Relaxed structures from a DFT study of the aqueous cleavage of the Zr-O bond of Zr(OH)2F-OZr(OH)3 (a cluster model of ZrO2) by OH⁻; 3 further explicit waters, hydrolysis

They can include metastable forms and fragments. Learned potentials proposed many of the starting structures.

The reactants' complex (1 F, 12 H, 10 O and 2 Zr atoms, charge -1, singlet), relaxed in B3LYP-D4 in a continuum of water:
25
pbc="F F F"
O 0.07 -2.558 0.758
Zr -1.423 -1.264 1.027
O -2.935 -2.552 0.972
O -2.062 -0.224 -0.667
O 0.112 0.319 1.01
Zr 1.794 0.8 -0.304
O 2.255 -1.2 -0.06
O 3.057 1.551 1.078
F 0.835 2.622 -0.466
O 2.954 1.062 -1.941
O -1.839 -0.638 2.919
O -1.917 2.55 -0.465
O 0.206 0.198 -1.928
H 0.933 -2.158 0.471
H -3.811 -2.94 0.878
H -2.826 -0.567 -1.154
H 2.84 -1.667 -0.673
H 3.682 1.038 1.608
H 2.731 0.925 -2.872
H -1.198 -0.093 3.398
H -0.213 1.12 1.449
H -0.943 2.655 -0.469
H -2.04 1.575 -0.528
H -0.703 0 -1.548
H 0.441 -0.553 -2.493

The products' complex (1 F, 12 H, 10 O and 2 Zr atoms, charge -1, singlet), relaxed in B3LYP-D4 in a continuum of water:
25
pbc="F F F"
O -1.035 3.81 0.572
Zr 0.005 2.146 1.016
O 0.707 3.036 2.724
O 1.109 0.492 1.7
O -1.665 0.927 0.966
Zr 0.159 -2.251 -1.361
O 1.754 -3.15 -2.232
O 0.553 -0.353 -1.783
F -0.249 -3.901 -0.229
O -1.192 -2.67 -2.822
O 1.109 2.134 -0.706
O -1.625 -1.43 -0.123
O 1.318 -1.791 0.569
H -1.362 4.69 0.79
H 0.424 3.945 2.896
H 1.591 0.48 2.537
H 2.453 -2.675 -2.702
H 0.777 0.535 -1.427
H -2.065 -2.264 -2.902
H 0.963 2.829 -1.364
H -2.518 1.34 0.767
H -1.631 -0.511 0.308
H -2.031 -2.037 0.513
H 1.236 -0.875 1.027
H 1.213 -2.458 1.264
